Relaxed structures: amorphous Zr78Ni22

A learned potential made each cell by melting and quenching, and DFT then relaxed it at 0 K.

A cell of the glass, with its volume free (22 Ni and 78 Zr atoms), relaxed in r2SCAN:
100
Lattice="12.6485 0 0 0 12.6485 0 0 0 12.6485" pbc="T T T"
Zr 3.421 5.091 0.242
Ni 5.294 6.685 0.393
Zr 2.022 7.662 0.514
Zr 9.805 7.971 0.472
Zr 7.193 10.312 0.466
Zr 1.957 10.673 0.541
Zr 10.792 2.811 0.636
Zr 1.175 3.222 0.582
Zr 12.008 5.794 0.623
Zr 8.921 0.565 0.879
Zr 8.621 5.247 0.851
Zr 6.689 2.603 1.007
Zr 12.066 12.572 1.132
Zr 3.561 0.206 1.203
Zr 12.141 9.449 1.36
Zr 7.048 7.79 1.972
Zr 9.598 10.684 2.319
Zr 3.701 2.933 2.487
Zr 4.571 10.086 2.482
Zr 6.018 4.872 2.631
Ni 12.337 7.282 2.707
Zr 6.411 12.469 2.664
Ni 10.615 1.169 2.923
Ni 12.004 3.277 2.877
Zr 1.609 5.39 2.962
Zr 4.225 7.143 3.015
Zr 8.739 3.023 3.073
Ni 1.324 11.39 3.061
Zr 1.031 1.468 3.212
Zr 1.855 8.733 3.365
Ni 8.322 6.104 3.548
Zr 10.867 5.244 3.716
Zr 10.002 8.123 3.693
Ni 12.148 9.502 4.064
Zr 7.298 9.729 4.296
Zr 3.495 12.355 4.344
Zr 11.696 11.988 4.351
Zr 6.012 2.245 4.495
Zr 8.693 0.075 4.621
Ni 2.822 2.372 4.89
Zr 6.359 6.679 5.236
Ni 9.888 10.294 5.177
Zr 0.717 3.831 5.331
Zr 3.96 4.678 5.366
Ni 2.644 6.972 5.388
Zr 10.75 2.342 5.466
Zr 0.011 7.206 5.501
Zr 8.304 4.414 5.553
Zr 4.298 9.049 5.653
Zr 1.33 10.448 5.803
Zr 6.064 11.984 5.925
Zr 1.172 0.763 6.408
Ni 11.421 5.08 6.41
Zr 9.266 7.361 6.574
Ni 6.135 3.788 6.708
Zr 4.303 1.587 6.909
Ni 6.69 8.564 6.866
Zr 7.933 1.655 7.175
Zr 11.316 9.57 7.206
Zr 8.261 10.548 7.199
Ni 2.339 3.137 7.336
Ni 4.459 6.813 7.304
Zr 10.722 12.614 7.369
Zr 3.437 11.341 7.545
Zr 1.807 5.526 7.723
Zr 2.021 8.363 7.85
Zr 9.746 4.444 8.077
Zr 12.453 2.635 8.201
Zr 6.891 6.326 8.483
Zr 11.684 6.806 8.545
Zr 4.602 4.22 8.61
Ni 6.022 11.957 8.594
Ni 9.936 2.035 8.804
Ni 7.444 3.773 8.934
Zr 5.322 9.29 8.91
Zr 0.744 11.619 8.926
Ni 2.611 1.15 9.024
Zr 5.857 1.655 9.464
Zr 9.125 8.832 9.452
Ni 10.782 10.994 9.467
Zr 8.394 12.341 9.713
Zr 2.114 3.5 10.134
Zr 4.013 6.759 10.141
Zr 2.316 9.407 10.468
Zr 9.371 5.952 10.605
Ni 6.865 10.446 10.576
Zr 3.973 11.929 10.573
Zr 11.669 4.009 10.7
Zr 1.147 6.256 10.733
Zr 11.153 0.884 10.752
Zr 12.018 8.792 10.778
Zr 8.56 2.695 11.022
Zr 6.248 4.789 11.36
Zr 7.157 7.736 11.403
Ni 12.588 11.238 11.423
Zr 1.409 0.757 11.492
Zr 4.116 2.296 11.84
Zr 9.913 10.751 11.943
Zr 6.411 0.264 11.978
Zr 4.6 9.11 12.202

A cell of the glass, with its volume free (22 Ni and 78 Zr atoms), relaxed in r2SCAN:
100
Lattice="12.6473 0 0 0 12.6473 0 0 0 12.6473" pbc="T T T"
Ni 5.23 3.909 0.045
Zr 7.286 2.287 0.334
Zr 4.533 0.669 0.408
Zr 11.774 11.87 0.373
Ni 12.383 9.136 0.492
Zr 7.499 5.598 0.885
Zr 2.606 3.318 1.013
Ni 10.036 9.761 1.226
Zr 4.727 6.575 1.268
Zr 10.22 4.319 1.408
Zr 0.491 5.817 1.404
Zr 4.83 10.288 1.534
Zr 2.054 8.395 1.668
Ni 6.564 12.406 1.71
Zr 1.915 0.304 1.908
Ni 9.415 1.494 1.89
Zr 12.38 2.178 1.948
Ni 8.725 7.667 1.938
Ni 7.767 10.274 1.953
Zr 5.377 3.677 2.559
Ni 6.424 8.419 2.592
Zr 11.404 7.871 2.73
Zr 0.002 10.502 2.739
Ni 8.028 3.658 2.811
Zr 9.752 11.794 3.001
Zr 2.844 5.624 3.395
Zr 4.543 0.812 3.58
Zr 7.465 1.193 3.615
Zr 9.432 5.695 3.838
Zr 6.409 6.274 3.804
Zr 2.085 2.721 3.944
Zr 2.677 10.8 3.964
Zr 12.362 4.88 4.149
Zr 4.167 8.232 4.068
Zr 10.358 2.311 4.215
Zr 8.838 8.907 4.203
Zr 6.216 10.907 4.189
Zr 0.208 0.249 4.565
Zr 1.081 8.101 4.717
Zr 4.449 3.313 5.481
Zr 7.363 3.823 5.525
Zr 11.376 10.085 5.47
Ni 8.283 6.577 5.826
Ni 4.262 10.935 5.938
Ni 8.755 1.454 6.034
Zr 8.647 11.434 5.955
Zr 2.986 0.603 6.175
Zr 6.548 8.532 6.156
Zr 1.868 5.822 6.306
Zr 11.199 6.821 6.308
Zr 0.332 2.834 6.432
Zr 6.18 0.881 6.499
Zr 10.226 4.135 6.453
Zr 5.02 6.116 6.644
Zr 1.147 10.994 6.82
Zr 11.052 0.433 7.12
Zr 3.42 8.74 7.102
Zr 9.25 8.895 7.528
Zr 6.114 10.94 7.73
Zr 0.328 8.376 8.01
Zr 2.709 3.415 8.065
Zr 8.014 5.813 8.17
Ni 8.428 12.594 8.231
Zr 5.716 3.658 8.302
Ni 11.007 10.582 8.268
Ni 4.243 1.344 8.365
Zr 8.631 2.493 8.415
Zr 1.207 0.776 8.649
Ni 10.466 4.702 8.854
Zr 0.35 5.4 8.864
Zr 3.486 11.425 8.852
Zr 3.183 6.346 9.131
Zr 5.854 8.171 9.097
Zr 11.651 2.563 9.436
Zr 10.649 7.148 9.574
Ni 2.589 9.171 9.608
Zr 8.013 10.426 9.827
Zr 6.279 0.687 9.954
Zr 0.468 10.757 9.976
Zr 10.523 12.491 10.12
Ni 1.49 3.494 10.355
Ni 6.84 3.318 10.542
Ni 8.299 7.291 10.531
Ni 3.353 0.32 10.709
Ni 8.578 1.464 10.728
Zr 3.962 2.826 10.795
Zr 5.859 5.772 10.878
Zr 9.074 4.523 11.005
Zr 0.723 7.755 11.231
Zr 10.539 9.669 11.226
Zr 5.491 10.899 11.387
Zr 3.961 8.332 11.572
Zr 1.032 1.253 11.736
Zr 12.215 4.506 11.799
Zr 2.616 5.512 11.857
Zr 10.456 1.934 12.279
Zr 2.331 10.899 12.365
Zr 7.307 8.639 12.496
Zr 10.301 7.08 12.636
Zr 8.402 11.877 12.572

A cell of the glass, with its volume free (22 Ni and 78 Zr atoms), relaxed in r2SCAN:
100
Lattice="12.6647 0 0 0 12.6647 0 0 0 12.6647" pbc="T T T"
Zr 3.941 0.537 0.018
Ni 4.74 8.175 0.029
Zr 6.237 3.45 0.055
Ni 8.693 8.036 0.484
Zr 10.888 9.886 0.551
Zr 11.131 0.413 0.814
Zr 8.693 2.427 0.915
Zr 10.886 6.551 0.869
Zr 1.18 2.139 1.103
Ni 2.639 4.644 1.078
Zr 8.376 11.281 1.382
Ni 4.011 2.673 1.536
Zr 1.189 11.007 1.645
Zr 5.231 10.955 1.748
Zr 4.91 5.622 1.78
Zr 11.152 3.539 1.931
Zr 8.164 5.472 1.941
Zr 2.941 7.979 1.894
Zr 6.461 8.39 1.856
Zr 6.294 1.015 2.405
Zr 0.876 5.621 2.592
Zr 12.298 8.444 2.739
Zr 3.242 0.426 2.975
Zr 9.169 8.538 3.225
Zr 10.87 11.191 3.305
Zr 9.58 1.184 3.562
Ni 8.678 3.522 3.577
Zr 5.933 3.665 3.594
Zr 2.574 3.292 3.759
Ni 4.551 8.171 3.789
Ni 7.85 11.841 3.791
Zr 0.279 0.971 3.865
Zr 10.698 5.916 3.925
Ni 12.649 3.544 3.974
Zr 6.745 6.659 4.288
Zr 3.323 10.433 4.275
Ni 0.728 10.988 4.251
Ni 5.497 12.258 4.506
Zr 6.469 9.782 4.736
Zr 3.822 5.925 4.787
Zr 1.557 7.83 4.77
Ni 9.395 10.457 5.243
Zr 7.272 1.791 5.54
Zr 10.757 3.224 5.644
Zr 11.773 9.379 5.715
Zr 8.463 4.928 5.825
Zr 4.006 1.523 5.891
Zr 0.867 5.104 5.976
Zr 11.136 0.018 6.08
Ni 2.984 3.91 6.49
Zr 8.801 8.251 6.476
Ni 1.898 9.817 6.467
Zr 7.764 11.879 6.457
Zr 1.496 12.234 6.465
Zr 4.171 8.638 6.586
Zr 5.631 3.994 6.68
Zr 11.185 6.379 6.863
Zr 0.803 2.28 6.987
Zr 4.573 11.544 7.058
Zr 6.35 6.723 7.356
Zr 9.35 1.386 7.949
Ni 12.586 10.475 7.872
Ni 7.887 3.52 7.96
Zr 3.572 6.166 8.001
Zr 0.949 7.863 7.995
Zr 10.025 10.775 8.203
Ni 10.933 8.421 8.375
Zr 6.183 1.389 8.46
Zr 6.999 9.738 8.47
Ni 3.932 3.278 8.657
Zr 11.28 3.848 8.817
Zr 8.965 5.829 8.773
Zr 2.941 1.01 9.011
Zr 12.142 0.307 9.115
Zr 1.558 4.666 9.141
Zr 2.206 10.463 9.137
Ni 7.664 12.082 9.42
Ni 7.211 7.473 9.702
Zr 5.908 4.568 9.774
Zr 4.664 8.461 9.799
Zr 4.953 11.566 10.043
Ni 0.933 2.4 10.115
Ni 1.873 7.682 10.237
Zr 11.717 6.666 10.257
Zr 8.472 2.517 10.482
Zr 12.163 10.08 10.474
Ni 5.217 1.945 10.633
Zr 9.37 8.495 10.688
Zr 9.616 12.061 11.003
Zr 11.504 2.618 11.534
Zr 3.156 3.171 11.464
Zr 9.317 5.049 11.569
Zr 3.449 6.251 11.602
Zr 1.088 12.599 11.583
Zr 6.822 9.966 11.678
Zr 6.718 6.669 11.982
Zr 6.917 0.438 12.074
Zr 0.665 5.002 12.131
Zr 3.176 10.111 12.07
Zr 0.745 8.215 12.498

A cell of the glass, with its volume free (22 Ni and 78 Zr atoms), relaxed in r2SCAN:
100
Lattice="12.6523 0 0 0 12.6523 0 0 0 12.6523" pbc="T T T"
Ni 4.728 2.55 0.216
Zr 12.014 10.189 0.487
Zr 9.549 12.14 0.577
Zr 7.146 3.581 0.662
Zr 10.465 3.986 0.697
Zr 11.244 7.074 0.696
Zr 1.983 8.147 0.843
Zr 5.504 8.179 0.89
Zr 4.137 12.638 1.13
Ni 3.88 10.015 1.2
Ni 8.908 1.78 1.355
Zr 8.395 6.254 1.69
Zr 9.188 9.365 1.688
Zr 0.693 4.193 1.877
Ni 2.774 5.963 1.918
Zr 1.271 0.605 2.023
Zr 6.626 11.125 2.015
Zr 3.423 2.867 2.579
Zr 5.553 5.266 2.728
Zr 11.312 1.957 2.826
Ni 11.839 9.008 2.81
Zr 6.154 1.443 2.887
Zr 1.778 10.524 2.918
Zr 11.538 11.66 3.027
Zr 0.482 6.916 3.429
Zr 3.669 8.186 3.521
Ni 4.563 10.576 3.5
Zr 8.253 3.577 3.621
Zr 8.765 0.35 3.65
Zr 6.962 8.568 3.664
Zr 10.918 4.685 3.844
Zr 9.92 7.442 4.095
Zr 3.726 0.261 4.253
Zr 3.03 5.293 4.313
Ni 7.595 6.014 4.296
Zr 0.835 3.336 4.702
Zr 9.452 10.379 4.783
Zr 0.688 0.32 5.019
Zr 6.435 11.399 5.18
Zr 5.428 3.435 5.307
Zr 12.514 9.526 5.294
Ni 7.516 1.697 5.447
Ni 5.105 9.161 5.571
Ni 2.94 2.367 5.661
Zr 5.49 6.591 5.651
Zr 10.294 2.22 5.816
Ni 10.929 12.298 5.781
Zr 3.051 10.591 6.096
Ni 5.356 0.902 6.184
Zr 2.418 7.66 6.237
Zr 12.037 5.962 6.305
Zr 8.521 5.254 6.438
Ni 10.537 8.195 6.441
Zr 7.858 8.645 6.532
Ni 2.807 0.294 7.135
Zr 2.561 4.881 7.135
Zr 8.451 12.375 7.084
Zr 0.477 11.691 7.535
Zr 0.689 2.641 7.563
Zr 7.435 2.457 7.946
Zr 4.168 2.256 8.03
Zr 10.368 10.329 8.007
Zr 0.407 8.629 8.069
Zr 4.931 8.678 8.113
Ni 7.181 6.953 8.245
Zr 5.349 11.817 8.175
Zr 5.267 5.196 8.316
Zr 10.288 3.932 8.372
Zr 10.998 0.995 8.657
Zr 9.981 7.097 8.699
Ni 7.88 4.825 9.083
Zr 0.359 5.712 9.059
Zr 7.626 9.609 9.308
Zr 2.725 10.418 9.402
Ni 6.57 0.811 9.742
Zr 1.518 0.883 9.714
Zr 2.839 7.044 9.779
Zr 2.837 3.862 10.025
Zr 8.767 12.039 10.244
Zr 12.087 11.392 10.351
Zr 6.098 3.501 10.609
Zr 5.974 7.284 10.623
Zr 11.999 3.426 10.685
Zr 4.168 0.796 10.765
Ni 11.265 6.118 10.905
Zr 0.316 8.431 10.924
Zr 9.084 2.315 11.01
Zr 9.893 9.064 11.208
Zr 8.847 5.576 11.27
Zr 5.346 10.639 11.342
Ni 3.605 8.721 11.511
Zr 1.106 5.616 12.05
Ni 7.727 10.457 12.211
Zr 2.062 11.244 12.184
Ni 7.868 7.984 12.325
Zr 6.829 0.661 12.368
Zr 11.828 1.065 12.417
Zr 1.946 2.402 12.45
Zr 4.065 5.183 12.569
Ni 6.5 5.913 12.621

A cell of the glass, with its volume free (22 Ni and 78 Zr atoms), relaxed in r2SCAN:
100
Lattice="12.6555 0 0 0 12.6555 0 0 0 12.6555" pbc="T T T"
Ni 3.194 7.922 0.045
Zr 1.6 2.434 0.115
Zr 8.397 6.267 0.087
Zr 3.155 5.277 0.162
Zr 4.72 2.416 0.261
Zr 10.046 11.307 0.343
Zr 4.913 10.108 0.504
Zr 2.628 12.344 0.495
Ni 6.681 4.169 0.617
Zr 12.378 4.94 0.565
Zr 7.962 8.99 0.592
Ni 5.504 0.072 0.79
Zr 7.806 1.872 0.776
Zr 0.181 10.056 1.006
Zr 11.01 7.614 1.288
Ni 0.038 0.161 1.412
Ni 10.013 0.9 1.634
Ni 2.619 9.829 1.619
Zr 5.711 6.388 1.653
Zr 9.772 4.204 1.974
Zr 1.486 7.471 2.075
Ni 4.501 3.898 2.268
Ni 1.7 4.192 2.289
Zr 7.628 11.651 2.305
Ni 4.157 8.09 2.401
Ni 9.659 9.548 2.495
Zr 12.1 2.309 2.772
Zr 5.696 1.333 3.121
Zr 2.612 1.845 3.052
Zr 4.514 11.242 3.131
Zr 7.145 4.291 3.318
Zr 10.88 11.781 3.264
Zr 8.81 6.911 3.375
Zr 6.416 8.965 3.404
Zr 12.327 5.565 3.49
Zr 1.312 11.378 3.472
Zr 8.679 1.59 3.773
Zr 3.168 5.525 3.797
Zr 11.932 8.921 4.002
Zr 3.18 8.864 4.551
Zr 8.886 9.778 4.91
Zr 5.701 6.632 5.079
Zr 5.036 3.384 5.169
Zr 0.963 3.628 5.191
Zr 10.355 3.592 5.164
Zr 6.638 12.148 5.343
Zr 0.161 0.692 5.444
Ni 11.455 11.063 5.584
Ni 2.911 2.142 5.656
Ni 7.969 4.804 5.706
Zr 3.346 12.221 5.694
Zr 1.256 7.01 5.846
Zr 10.876 6.619 5.883
Zr 9.642 0.02 6.433
Zr 5.662 9.587 6.385
Zr 7.571 2.251 6.544
Zr 0.887 10.26 6.53
Ni 3.797 7.069 6.643
Zr 8.149 7.217 6.708
Ni 11.412 2.22 7.121
Zr 3.043 4.672 7.291
Zr 10.531 9.442 7.536
Ni 7.953 9.894 7.583
Zr 4.785 1.617 7.713
Zr 12.437 4.762 7.694
Zr 6.136 4.575 7.768
Ni 4.737 11.602 7.809
Zr 1.572 2.041 7.878
Zr 3.007 9.076 8.012
Zr 9.379 4.367 8.072
Zr 5.734 7.412 8.447
Zr 11.981 12.338 8.368
Ni 9.355 1.623 8.482
Ni 10.202 6.977 8.459
Zr 7.184 12.247 8.489
Zr 0.234 7.614 8.659
Zr 2.41 12.014 9.045
Ni 0.235 10.16 9.249
Ni 7.936 5.884 9.618
Zr 11.598 2.581 9.658
Zr 5.174 10.071 9.84
Zr 6.812 2.318 9.898
Zr 3.244 6.617 9.856
Zr 8.289 8.393 9.934
Zr 9.669 11.075 9.869
Zr 3.591 2.939 10.178
Ni 1.214 1.462 10.417
Zr 1.143 4.497 10.469
Zr 10.868 5.873 10.575
Zr 4.751 0.201 10.7
Zr 9.343 0.867 10.927
Zr 5.807 5.006 10.924
Zr 11.147 8.97 10.992
Zr 2.204 9.784 11.133
Zr 8.934 3.807 11.216
Zr 12.505 12.204 11.428
Zr 0.782 7.265 11.633
Zr 5.653 7.713 11.572
Zr 7.222 11.54 11.68
Zr 11.261 2.277 12.574

A cell of the glass, with its volume free (22 Ni and 78 Zr atoms), relaxed in r2SCAN:
100
Lattice="12.6658 0 0 0 12.6658 0 0 0 12.6658" pbc="T T T"
Zr 1.064 12.252 0.433
Zr 0.552 4.496 0.501
Zr 7.889 5.336 0.551
Zr 9.894 0.157 0.678
Ni 7.196 2.447 0.751
Ni 8.435 10.662 1.049
Zr 12.588 7.595 1.445
Zr 2.343 2.065 1.534
Ni 3.275 4.342 1.588
Zr 2.86 6.802 1.733
Zr 5.947 9.952 1.827
Zr 9.186 8.189 1.905
Zr 2.202 9.729 2.023
Zr 11.616 10.479 1.997
Zr 6.594 0.401 2.109
Zr 11.914 2.105 2.078
Zr 10.627 5.135 2.067
Zr 6.012 6.792 2.215
Zr 5.586 3.567 2.47
Zr 8.865 2.502 2.766
Zr 3.75 12.128 2.815
Zr 0.872 4.652 3.211
Zr 8.878 11.257 3.417
Zr 0.864 12.346 3.436
Ni 0.172 9.209 3.826
Ni 5.248 1.459 4.003
Zr 8.607 5.926 4.073
Ni 1.692 7.324 4.083
Zr 4.283 8.524 4.127
Ni 10.095 9.038 4.186
Zr 3.509 5.29 4.311
Zr 11.639 6.906 4.393
Ni 7.689 0.668 4.474
Zr 10.823 0.71 4.613
Zr 2.841 2.201 4.609
Ni 0.257 2.289 4.576
Zr 7.447 8.662 4.718
Zr 5.793 11.169 4.838
Zr 10.717 3.878 4.886
Zr 7.177 3.419 5.096
Zr 5.874 6.213 5.308
Zr 2.195 10.174 5.332
Ni 3.489 12.661 5.391
Zr 11.736 10.708 5.542
Ni 4.718 3.561 5.831
Zr 1.128 4.331 6.146
Ni 3.111 7.214 6.215
Zr 1.027 0.371 6.433
Zr 8.559 11.059 6.408
Zr 5.765 0.939 6.519
Zr 8.723 1.415 6.659
Zr 0.646 7.748 6.733
Zr 10.242 8.388 6.747
Ni 11.361 2.429 6.788
Ni 9.093 3.904 7.098
Zr 5.24 8.723 7.086
Zr 7.985 6.301 7.159
Zr 4.069 5.347 7.631
Zr 11.109 5.44 7.678
Zr 3.666 11.564 7.714
Ni 7.64 9.034 7.815
Ni 6.388 11.275 7.756
Zr 11.019 0.001 7.93
Zr 3.413 2.272 7.975
Zr 6.652 3.49 8.101
Zr 0.749 10.521 8.307
Ni 10.83 10.072 8.605
Zr 0.433 2.475 8.655
Zr 1.293 5.478 8.832
Ni 7.812 0.751 8.92
Zr 2.783 8.232 9.142
Zr 9.922 2.539 9.308
Zr 9.097 7.863 9.545
Zr 8.661 11.09 9.489
Zr 5.355 0.413 9.664
Zr 6.028 6.683 9.724
Zr 12.229 7.956 9.75
Ni 4.876 3.634 9.985
Zr 5.822 9.91 9.966
Zr 2.079 0.217 10.147
Zr 8.612 5.065 10.073
Ni 3.35 10.557 10.065
Ni 3.686 5.777 10.212
Zr 11.734 4.73 10.597
Zr 11.768 11.866 10.676
Ni 9.501 0.521 10.866
Zr 7.154 2.635 10.983
Zr 2.455 3.33 10.952
Zr 12.322 1.904 11.599
Zr 1.775 6.673 11.612
Zr 1.269 9.695 11.676
Zr 10.195 9.776 11.9
Zr 7.095 12.138 11.939
Zr 4.365 8.207 12.118
Zr 7.404 8.308 12.128
Zr 10.401 6.84 12.157
Zr 4.679 1.71 12.36
Zr 4.905 5.04 12.38
Zr 4.055 11.373 12.365
Zr 9.79 3.137 12.474
